Relaxed crystal structures

LiAl2Se3I (Cm), relaxed in r2SCAN+rVV10:
{"group": "Cm", "cell": {"a": 13.131, "b": 3.878, "c": 7.298, "beta": 98.44}, "sites": [["Li", "2a", 0, 0, 0], ["Al", "2a", 0.2608, 0, 0.7264], ["Al", "2a", 0.5079, 0, 0.4979], ["Se", "2a", 0.443, 0, 0.7879], ["Se", "2a", 0.6972, 0, 0.5427], ["Se", "2a", 0.952, 0, 0.3235], ["I", "2a", 0.2096, 0, 0.0486]]}

NaAl2Se3I (Cm), relaxed in r2SCAN+rVV10:
{"group": "Cm", "cell": {"a": 12.94, "b": 3.892, "c": 8.229, "beta": 98.59}, "sites": [["Na", "2a", 0.997, 0, 0.967], ["Al", "2a", 0.2799, 0, 0.664], ["Al", "2a", 0.5238, 0, 0.455], ["Se", "2a", 0.4634, 0, 0.7134], ["Se", "2a", 0.7153, 0, 0.5024], ["Se", "2a", 0.9699, 0, 0.2993], ["I", "2a", 0.241, 0, 0.961]]}

Li2AlTeI3 (Cm), relaxed in r2SCAN+rVV10:
{"group": "Cm", "cell": {"a": 14.576, "b": 4.222, "c": 7.672, "beta": 98.46}, "sites": [["Al", "2a", 0, 0, 0], ["Li", "2a", 0.2378, 0, 0.7653], ["Li", "2a", 0.5125, 0, 0.5005], ["Te", "2a", 0.4349, 0, 0.8186], ["I", "2a", 0.6956, 0, 0.558], ["I", "2a", 0.9262, 0, 0.2926], ["I", "2a", 0.1749, 0, 0.0857]]}

LiAl2Se3I (Cm), relaxed in r2SCAN+rVV10:
{"group": "Cm", "cell": {"a": 14.385, "b": 3.89, "c": 7.19, "beta": 114.84}, "sites": [["Li", "2a", 0.199, 0, 0.141], ["Al", "2a", 0.9388, 0, 0.5701], ["Al", "2a", 0.688, 0, 0.639], ["Se", "2a", 0.7568, 0, 0.3855], ["Se", "2a", 0.4993, 0, 0.445], ["Se", "2a", 0.2445, 0, 0.844], ["I", "2a", 0.9915, 0, 0.9541]]}

Li2AlTeI3 (Cm), relaxed in r2SCAN+rVV10:
{"group": "Cm", "cell": {"a": 16.841, "b": 4.232, "c": 7.621, "beta": 119.12}, "sites": [["Al", "2a", 0.194, 0, 0.115], ["Li", "2a", 0.954, 0, 0.5173], ["Li", "2a", 0.6766, 0, 0.5913], ["Te", "2a", 0.7604, 0, 0.3476], ["I", "2a", 0.4998, 0, 0.379], ["I", "2a", 0.2572, 0, 0.8605], ["I", "2a", 0.0211, 0, 0.929]]}

NaAlSiSe4 (I222), relaxed in r2SCAN+rVV10:
{"group": "I222", "cell": {"a": 6.04, "b": 7.563, "c": 7.951}, "sites": [["Na", "2a", 0, 0, 0], ["Al", "2c", 0, 0, 0.5], ["Si", "2d", 0, 0.5, 0], ["Se", "8k", 0.2365, 0.331, 0.1569]]}

LiAlSiSe4 (I222), relaxed in r2SCAN+rVV10:
{"group": "I222", "cell": {"a": 5.979, "b": 6.38, "c": 9.288}, "sites": [["Li", "2a", 0, 0, 0], ["Al", "2c", 0, 0, 0.5], ["Si", "2d", 0, 0.5, 0], ["Se", "8k", 0.2355, 0.2948, 0.1331]]}

CsAlSiS4 (C2), relaxed in r2SCAN+rVV10:
{"group": "C2", "cell": {"a": 7.416, "b": 11.867, "c": 5.683, "beta": 112.54}, "sites": [["Cs", "2a", 0, 0.37, 0], ["Al", "2a", 0, 0.0134, 0], ["Si", "2b", 0, 0.0144, 0.5], ["S", "4c", 0.1752, 0.1117, 0.8225], ["S", "4c", 0.1669, 0.9117, 0.3498]]}

KAlSiS4 (I222), relaxed in r2SCAN+rVV10:
{"group": "I222", "cell": {"a": 5.735, "b": 7.804, "c": 7.851}, "sites": [["K", "2a", 0, 0, 0], ["Al", "2d", 0, 0.5, 0], ["Si", "2c", 0, 0, 0.5], ["S", "8k", 0.2343, 0.1506, 0.3503]]}

CsAl2S3Br (C2), relaxed in r2SCAN+rVV10:
{"group": "C2", "cell": {"a": 5.94, "b": 11.66, "c": 6.838, "beta": 112.47}, "sites": [["Cs", "2b", 0, 0.77, 0.5], ["Al", "4c", 0.2659, 0.0018, 0.0034], ["Br", "2a", 0, 0.1686, 0], ["S", "2a", 0, 0.8681, 0], ["S", "4c", 0.6239, 0.0122, 0.273]]}

LiAl2Se3Br (Cm), relaxed in PBEsol:
{"group": "Cm", "cell": {"a": 12.927, "b": 3.83, "c": 7.206, "beta": 98.43}, "sites": [["Li", "2a", 0, 0, 0], ["Al", "2a", 0.246, 0, 0.7294], ["Al", "2a", 0.4916, 0, 0.4934], ["Se", "2a", 0.4312, 0, 0.7919], ["Se", "2a", 0.6839, 0, 0.5375], ["Se", "2a", 0.9335, 0, 0.3124], ["Br", "2a", 0.1952, 0, 0.0255]]}

CsAlSiS4 (I-4), relaxed in r2SCAN+rVV10:
{"group": "I-4", "cell": {"a": 8.235, "c": 5.635}, "sites": [["Cs", "2a", 0, 0, 0], ["Al", "2c", 0, 0.5, 0.25], ["Si", "2d", 0, 0.5, 0.75], ["S", "8g", 0.102, 0.3235, 0.5161]]}

RbAlSiS4 (I222), relaxed in PBEsol:
{"group": "I222", "cell": {"a": 5.728, "b": 8.13, "c": 8.179}, "sites": [["Rb", "2a", 0, 0, 0], ["Al", "2d", 0, 0.5, 0], ["Si", "2c", 0, 0, 0.5], ["S", "8k", 0.2342, 0.1451, 0.6445]]}

CsAlGeS4 (I-4), relaxed in r2SCAN+rVV10:
{"group": "I-4", "cell": {"a": 8.261, "c": 5.769}, "sites": [["Cs", "2a", 0, 0, 0], ["Al", "2c", 0, 0.5, 0.25], ["Ge", "2d", 0, 0.5, 0.75], ["S", "8g", 0.106, 0.3214, 0.5055]]}

CsAlGeS4 (I222), relaxed in PBEsol:
{"group": "I222", "cell": {"a": 5.873, "b": 8.512, "c": 8.515}, "sites": [["Cs", "2a", 0, 0, 0], ["Al", "2d", 0, 0.5, 0], ["Ge", "2c", 0, 0, 0.5], ["S", "8k", 0.2448, 0.1411, 0.6419]]}

CsAlSiSe4 (I-4), relaxed in r2SCAN+rVV10:
{"group": "I-4", "cell": {"a": 8.517, "c": 5.9}, "sites": [["Cs", "2a", 0, 0, 0], ["Al", "2c", 0, 0.5, 0.25], ["Si", "2d", 0, 0.5, 0.75], ["Se", "8g", 0.1075, 0.3165, 0.5143]]}

CuAl2Se3I (Cm), relaxed in PBEsol:
{"group": "Cm", "cell": {"a": 13.062, "b": 3.875, "c": 6.918, "beta": 99.42}, "sites": [["Cu", "2a", 0, 0, 0], ["Al", "2a", 0.2605, 0, 0.7365], ["Al", "2a", 0.5074, 0, 0.4956], ["Se", "2a", 0.4461, 0, 0.808], ["Se", "2a", 0.6978, 0, 0.5376], ["Se", "2a", 0.9436, 0, 0.3104], ["I", "2a", 0.2014, 0, 0.0669]]}

CsAlGeSe4 (I-4), relaxed in r2SCAN+rVV10:
{"group": "I-4", "cell": {"a": 8.529, "c": 6.019}, "sites": [["Cs", "2a", 0, 0, 0], ["Al", "2c", 0, 0.5, 0.25], ["Ge", "2d", 0, 0.5, 0.75], ["Se", "8g", 0.1108, 0.314, 0.505]]}

LiAl2Se3I (Cm), relaxed in PBEsol:
{"group": "Cm", "cell": {"a": 13.082, "b": 3.866, "c": 7.329, "beta": 98.39}, "sites": [["Li", "2a", 0, 0, 0], ["Al", "2a", 0.2611, 0, 0.7236], ["Al", "2a", 0.5084, 0, 0.4974], ["Se", "2a", 0.4444, 0, 0.7878], ["Se", "2a", 0.6985, 0, 0.5371], ["Se", "2a", 0.9504, 0, 0.3223], ["I", "2a", 0.2102, 0, 0.0449]]}
